Relaxed structures: Pm-3m SmRh(110) on P21 Te2O5(001)

3 cells of SmRh(110) on 2 of Te2O5(001), with [1-10] along [010]; the film is strained by +3.2% and −4.6% in the plane and +1.2% along its normal. The learned potential PET-MAD placed the film on the substrate, for up to three pairs of terminations. DFT then relaxed up to 6 Å on each side of the interface, with the rest of the substrate held and the rest of the film rigid, and the same atoms of each slab alone.

The interface (60 O, 15 Rh, 15 Sm and 24 Te atoms), relaxed in r2SCAN+rVV10:
114
Lattice="4.6808 0 0 0 10.7413 0 0 0 48" pbc="T T F"
O 1.762 0.84 7.045
O 1.762 6.211 7.045
Te 0.272 1.297 7.93
Te 0.272 6.667 7.93
O 0.951 2.681 9.158
O 0.951 8.052 9.158
O 0.422 5.297 9.312
O 0.422 10.668 9.312
O 2.999 1.237 10.13
O 2.999 6.608 10.13
O 3.069 3.908 10.167
O 3.069 9.278 10.167
Te 1.829 2.623 10.842
Te 1.829 7.994 10.842
Te 4.152 5.284 10.99
Te 4.152 10.654 10.99
O 0.676 1.296 11.687
O 0.733 3.983 11.662
O 0.676 6.667 11.687
O 0.733 9.354 11.662
O 2.795 2.541 12.502
O 2.795 7.911 12.502
O 3.325 5.239 12.683
O 3.325 10.61 12.683
Te 2.35 1.25 13.863
Te 2.35 6.62 13.863
O 3.993 1.565 14.699
O 3.993 6.936 14.699
O 1.652 2.97 14.797
O 1.652 8.341 14.797
Te 0.009 3.286 15.633
Te 0.009 8.656 15.633
O 0.985 4.667 16.813
O 0.985 10.037 16.813
O 0.438 2.013 16.995
O 0.438 7.383 16.995
O 3.051 0.617 17.834
O 3.064 3.296 17.796
O 3.051 5.987 17.834
O 3.064 8.667 17.796
Te 1.836 4.66 18.465
Te 1.836 10.031 18.465
Te 4.176 1.944 18.658
Te 4.176 7.314 18.658
O 0.71 0.617 19.289
O 0.724 3.308 19.327
O 0.71 5.987 19.289
O 0.724 8.679 19.327
O 2.779 4.591 20.128
O 2.779 9.962 20.128
O 3.325 1.937 20.31
O 3.325 7.308 20.31
Te 2.35 3.318 21.49
Te 2.35 8.689 21.49
O 3.993 3.634 22.326
O 3.993 9.004 22.326
O 1.652 5.039 22.424
O 1.652 10.41 22.424
Te 0.009 5.354 23.26
Te 0.009 10.725 23.26
O 1.086 6.887 24.222
O 0.998 1.465 24.34
O 0.513 9.6 24.721
O 0.467 4.23 24.75
O 3.26 2.592 25.259
O 2.913 5.278 25.274
O 3.414 7.899 25.318
O 3.04 10.717 25.318
Te 1.976 6.811 25.84
Te 1.955 1.408 25.921
Te 4.079 4.007 26.343
Te 4.192 9.407 26.357
O 0.53 5.844 26.795
O 1.183 8.313 26.778
O 1.03 2.833 26.885
O 0.833 0.234 27.012
O 2.935 1.399 27.747
O 2.676 6.509 27.762
Te 0.949 6.609 28.701
Te 1.448 1.325 28.955
O 0.503 4.871 29.29
O 2.314 10.606 29.977
O 2.382 2.686 30.103
O 2.265 6.699 30.278
Sm 3.42 4.725 30.708
Sm 3.379 8.528 31.115
Sm 3.576 1.253 31.516
Rh 0.985 10.276 31.727
Rh 0.981 2.966 31.82
Rh 0.808 6.777 31.868
Sm 1.337 4.892 33.813
Sm 1.322 8.454 33.913
Sm 1.349 1.295 33.993
Rh 3.677 3.114 33.976
Rh 3.615 6.698 33.965
Rh 3.676 10.204 33.953
Sm 3.743 1.295 36.398
Rh 1.403 3.085 36.398
Sm 3.743 4.875 36.398
Rh 1.403 6.665 36.398
Sm 3.743 8.456 36.398
Rh 1.403 10.246 36.398
Sm 1.404 1.295 38.761
Rh 3.743 3.084 38.844
Sm 1.404 4.875 38.761
Rh 3.743 6.664 38.844
Sm 1.404 8.456 38.761
Rh 3.743 10.245 38.844
Rh 1.402 3.084 40.909
Rh 1.402 6.664 40.909
Rh 1.402 10.245 40.909
Sm 3.745 1.296 41.228
Sm 3.745 4.876 41.228
Sm 3.745 8.457 41.228

The strained slab of Pm-3m SmRh(110) alone (15 Rh and 15 Sm atoms), relaxed in r2SCAN+rVV10:
30
Lattice="4.6808 0 0 0 10.7413 0 0 0 23.04" pbc="T T F"
Sm 3.818 1.242 6.462
Sm 3.818 4.822 6.462
Sm 3.818 8.402 6.462
Rh 1.478 3.032 6.917
Rh 1.478 6.612 6.917
Rh 1.478 10.193 6.917
Rh 3.818 3.032 8.993
Rh 3.818 6.612 8.993
Rh 3.818 10.193 8.993
Sm 1.477 1.242 9.059
Sm 1.477 4.822 9.059
Sm 1.477 8.402 9.059
Sm 3.817 1.242 11.52
Rh 1.477 3.032 11.52
Sm 3.817 4.822 11.52
Rh 1.477 6.612 11.52
Sm 3.817 8.402 11.52
Rh 1.477 10.193 11.52
Sm 1.478 1.241 13.883
Sm 1.478 4.822 13.883
Sm 1.478 8.402 13.883
Rh 3.816 3.03 13.966
Rh 3.816 6.611 13.966
Rh 3.816 10.191 13.966
Rh 1.475 3.03 16.031
Rh 1.475 6.611 16.031
Rh 1.475 10.191 16.031
Sm 3.819 1.242 16.351
Sm 3.819 4.823 16.351
Sm 3.819 8.403 16.351
